Relaxed structures: Im-3m Cs(100) on P4/nmm LaCuOS(001)

2 cells of Cs(100) on 5 of LaCuOS(001), with [011] along [120]; the film is strained by +1.8% and +1.8% in the plane and −0.9% along its normal. The learned potential PET-MAD placed the film on the substrate, for up to three pairs of terminations. DFT then relaxed up to 6 Å on each side of the interface, with the rest of the substrate held and the rest of the film rigid, and the same atoms of each slab alone.

The interface (Cs8Cu30La30O30S30), relaxed in r2SCAN+rVV10:
128
Lattice="3.9645 7.929 0 -7.929 3.9645 0 0 0 48" pbc="T T F"
Cu -3.971 3.955 6.92
Cu -0.006 3.955 6.92
Cu -3.971 7.919 6.92
Cu -0.006 7.919 6.92
Cu 3.958 7.919 6.92
S 0.002 1.972 7.705
S -3.963 5.936 7.705
S 0.002 5.936 7.705
S -3.963 9.901 7.705
S 0.002 9.901 7.705
La -5.944 3.966 9.457
La -1.98 3.966 9.457
La -5.944 7.93 9.457
La -1.98 7.93 9.457
La 1.984 7.93 9.457
O -1.981 1.983 10.714
O -7.927 3.965 10.696
O -3.962 3.965 10.696
O 0.003 3.965 10.696
O -5.945 5.948 10.714
O -1.981 5.948 10.714
O 1.984 5.948 10.714
O -3.962 7.929 10.696
O 0.003 7.929 10.696
O -1.981 9.912 10.714
La -3.963 1.982 11.975
La 0.002 1.982 11.975
La -3.963 5.947 11.975
La 0.002 5.947 11.975
La -3.963 9.911 11.975
S -5.947 3.965 13.568
S -1.982 3.965 13.568
S 1.982 3.965 13.568
S -1.982 7.929 13.568
S 1.982 7.929 13.568
Cu 0 0 14.916
Cu -1.982 1.982 14.916
Cu -3.965 3.965 14.916
Cu 0 3.965 14.916
Cu -5.947 5.947 14.916
Cu -1.982 5.947 14.916
Cu 1.982 5.947 14.916
Cu -3.965 7.929 14.916
Cu 0 7.929 14.916
Cu -1.982 9.911 14.916
S -3.964 1.982 16.263
S 0 1.982 16.263
S -3.965 5.947 16.263
S 0 5.947 16.263
S -3.965 9.911 16.263
La -5.947 3.965 17.882
La -1.982 3.965 17.882
La 1.982 3.965 17.882
La -1.982 7.929 17.882
La 1.982 7.929 17.882
O 0 0 19.148
O -1.982 1.982 19.148
O -3.965 3.965 19.148
O 0 3.965 19.148
O -5.947 5.947 19.148
O -1.982 5.947 19.148
O 1.982 5.947 19.148
O -3.965 7.929 19.148
O 0 7.929 19.148
O -1.982 9.911 19.148
La -3.964 1.982 20.414
La 0 1.982 20.414
La -3.965 5.947 20.414
La 0 5.947 20.414
La -3.965 9.911 20.414
S -5.947 3.965 22.032
S -1.982 3.965 22.032
S 1.982 3.965 22.032
S -1.982 7.929 22.032
S 1.982 7.929 22.032
Cu 0 0 23.38
Cu -1.982 1.982 23.38
Cu -3.965 3.965 23.38
Cu 0 3.965 23.38
Cu -5.947 5.947 23.38
Cu -1.982 5.947 23.38
Cu 1.982 5.947 23.38
Cu -3.965 7.929 23.38
Cu 0 7.929 23.38
Cu -1.982 9.911 23.38
S -3.964 1.982 24.727
S 0 1.982 24.727
S -3.965 5.947 24.727
S 0 5.947 24.727
S -3.965 9.911 24.727
La -5.934 3.945 26.334
La 1.983 3.965 26.316
La 1.97 7.947 26.332
La -2 3.987 26.373
La -1.967 7.908 26.376
O -2.007 1.994 27.627
O -3.979 3.965 27.644
O 0.001 3.977 27.593
O -5.952 5.94 27.578
O 1.989 5.952 27.579
O -3.967 7.918 27.598
O 0.014 7.928 27.64
O 3.964 7.928 27.581
O -1.96 9.9 27.632
O -1.983 5.946 27.681
La -0.008 1.985 28.828
La -3.96 9.912 28.839
La -3.964 1.981 28.943
La 0.067 5.945 28.888
La -4.029 5.95 28.889
S 1.971 3.959 30.585
S 1.928 7.968 30.745
S -5.887 3.893 30.767
S -2.065 3.853 30.778
S -1.916 8.014 30.751
Cu -1.967 5.934 31.167
Cu -6.583 5.892 31.468
Cu 2.605 5.977 31.505
Cu -1.069 1.931 31.606
Cu -2.918 9.933 31.633
Cs -0.015 9.832 33.104
Cs -4.114 6.944 33.385
Cs 0.138 4.86 33.46
Cs -7.843 4.008 34.242
Cs -2.51 2.849 38.063
Cs -4.492 8.796 38.063
Cs -6.474 4.836 41.112
Cs -0.527 6.818 41.112

The strained slab of Im-3m Cs(100) alone (Cs8), relaxed in r2SCAN+rVV10:
8
Lattice="3.9645 7.929 0 -7.929 3.9645 0 0 0 22.4" pbc="T T F"
Cs -2.353 2.833 6.604
Cs -4.348 8.785 6.591
Cs -6.39 4.829 9.661
Cs -0.431 6.811 9.676
Cs -2.454 2.86 12.76
Cs -4.436 8.806 12.76
Cs -6.418 4.846 15.809
Cs -0.471 6.828 15.809
